Relaxed structures from a DFT study of a free-standing 1.26 nm diameter [110] nanowire of WSi2 (I4/mmm); 42 atoms per repeat

They can include metastable forms, forms that only their symmetry keeps from distorting, and reference structures, such as a clean host or a free molecule. Many lattices were held, and may come from another functional.

A wire (28 Si and 14 W atoms), relaxed in PBEsol:
42
Lattice="4.5451 0 0 0 24 0 0 -12 20.7846" pbc="T F F"
Si 4.534 5.805 4.906
Si 2.261 8.206 4.919
Si 2.266 3.232 5.092
W 4.538 3.582 6.112
W 2.26 5.845 6.125
W 4.534 8.027 6.132
W 2.266 10.198 6.291
Si 0.014 1.385 7.412
Si 2.266 3.457 7.427
Si 4.533 5.782 7.396
Si 2.26 8.07 7.444
Si 4.537 10.325 7.403
Si 4.536 3.547 8.697
Si 2.259 5.781 8.661
Si 4.532 8.05 8.704
Si 2.276 1.245 8.811
Si 2.264 10.386 8.795
W 0.001 1.409 10.003
W 2.263 3.584 9.989
W 4.531 5.79 9.993
W 2.258 8.011 10.025
W 4.538 10.144 10.037
Si 2.278 1.237 11.271
Si 4.534 3.524 11.307
Si 2.256 5.792 11.298
Si 4.529 8.02 11.336
Si 2.265 10.313 11.321
Si 2.254 3.542 12.563
Si 4.517 5.761 12.615
Si 2.247 8.01 12.629
Si 4.537 10.326 12.588
Si 0.012 1.237 12.669
W 2.292 1.479 13.783
W 2.233 5.768 13.848
W 4.531 3.537 13.858
W 4.522 8.003 13.906
W 2.275 10.059 14.003
Si 0.002 10.576 14.89
Si 2.255 3.554 15.207
Si 0.026 5.76 15.205
Si 2.233 7.885 15.307
Si 2.58 5.754 16.501

A wire (28 Si and 14 W atoms), relaxed in PBEsol:
42
Lattice="4.5451 0 0 0 24 0 0 -12 20.7846" pbc="T F F"
Si 0 5.805 4.903
Si 2.273 8.204 4.915
Si 2.273 3.239 5.088
W 0 3.581 6.112
W 2.273 5.844 6.121
W 0 8.026 6.128
W 2.273 10.196 6.287
Si 0 1.388 7.417
Si 2.273 3.44 7.425
Si 0 5.781 7.393
Si 2.273 8.069 7.441
Si 0 10.324 7.4
Si 0 3.552 8.697
Si 2.273 5.777 8.657
Si 0 8.048 8.7
Si 2.273 1.241 8.816
Si 2.273 10.382 8.792
W 0 1.412 10.006
W 2.273 3.584 9.988
W 0 5.79 9.991
W 2.273 8.011 10.022
W 0 10.142 10.033
Si 2.273 1.247 11.273
Si 0 3.531 11.308
Si 2.273 5.793 11.297
Si 0 8.017 11.335
Si 2.273 10.309 11.317
Si 2.273 3.547 12.564
Si 0 5.763 12.625
Si 2.273 8.01 12.628
Si 0 10.326 12.582
Si 0 1.244 12.673
W 2.273 1.479 13.783
W 2.273 5.77 13.846
W 0 3.546 13.861
W 0 7.997 13.905
W 2.273 10.062 13.995
Si 0 10.575 14.883
Si 2.273 3.556 15.198
Si 0 5.755 15.273
Si 2.273 7.887 15.295
Si 2.273 5.754 16.501

A wire (28 Si and 14 W atoms), relaxed in r2SCAN:
42
Lattice="4.5451 0 0 0 24 0 0 -12 20.7846" pbc="T F F"
Si 4.51 5.797 4.924
Si 2.242 8.254 4.935
Si 2.271 3.194 5.109
W 4.529 3.57 6.109
W 2.242 5.843 6.129
W 4.518 8.033 6.132
W 2.25 10.229 6.309
Si 0.353 1.407 7.403
Si 2.264 3.476 7.432
Si 4.518 5.783 7.399
Si 2.246 8.087 7.443
Si 4.523 10.336 7.419
Si 4.52 3.535 8.694
Si 2.243 5.787 8.662
Si 4.516 8.057 8.708
Si 2.249 10.398 8.81
Si 2.298 1.198 8.85
W 4.531 1.391 9.997
W 2.254 3.574 9.988
W 4.52 5.787 9.988
W 2.242 8.015 10.025
W 4.523 10.156 10.047
Si 2.255 1.246 11.281
Si 4.528 3.511 11.298
Si 2.249 5.785 11.291
Si 4.516 8.02 11.332
Si 2.252 10.317 11.32
Si 2.243 3.53 12.562
Si 4.512 5.754 12.602
Si 2.231 8.011 12.624
Si 4.526 10.322 12.584
Si 0.017 1.213 12.666
W 2.301 1.467 13.787
W 4.524 3.524 13.844
W 2.226 5.766 13.841
W 4.506 8.01 13.899
W 2.27 10.065 14.01
Si 4.542 10.613 14.871
Si 2.253 3.549 15.203
Si 0.023 5.753 15.157
Si 2.205 7.876 15.3
Si 2.65 5.762 16.488

A wire (28 Si and 14 W atoms, net moment 1.5 μB), relaxed in r2SCAN:
42
Lattice="4.5451 0 0 0 24 0 0 -12 20.7846" pbc="T F F"
Si 4.512 5.797 4.924
Si 2.24 8.258 4.927
Si 2.276 3.189 5.109
W 4.533 3.57 6.11
W 2.244 5.844 6.127
W 4.515 8.036 6.127
W 2.245 10.231 6.305
Si 0.364 1.402 7.403
Si 2.268 3.472 7.431
Si 4.519 5.785 7.397
Si 2.244 8.091 7.438
Si 4.518 10.341 7.414
Si 4.523 3.534 8.692
Si 2.244 5.791 8.658
Si 4.515 8.064 8.704
Si 2.245 10.396 8.808
Si 2.3 1.185 8.854
W 4.532 1.393 10.001
W 2.255 3.573 9.985
W 4.52 5.788 9.984
W 2.241 8.018 10.02
W 4.519 10.16 10.048
Si 2.255 1.255 11.284
Si 4.528 3.511 11.295
Si 2.247 5.787 11.285
Si 4.513 8.024 11.329
Si 2.247 10.318 11.323
Si 2.24 3.544 12.553
Si 4.511 5.756 12.595
Si 2.23 8.008 12.621
Si 4.521 10.32 12.588
Si 0.02 1.223 12.667
W 2.305 1.488 13.805
W 4.52 3.517 13.84
W 2.231 5.761 13.834
W 4.505 8.013 13.892
W 2.262 10.045 14.023
Si 4.535 10.61 14.876
Si 0.012 5.753 15.146
Si 2.25 3.584 15.23
Si 2.218 7.84 15.304
Si 2.67 5.725 16.52
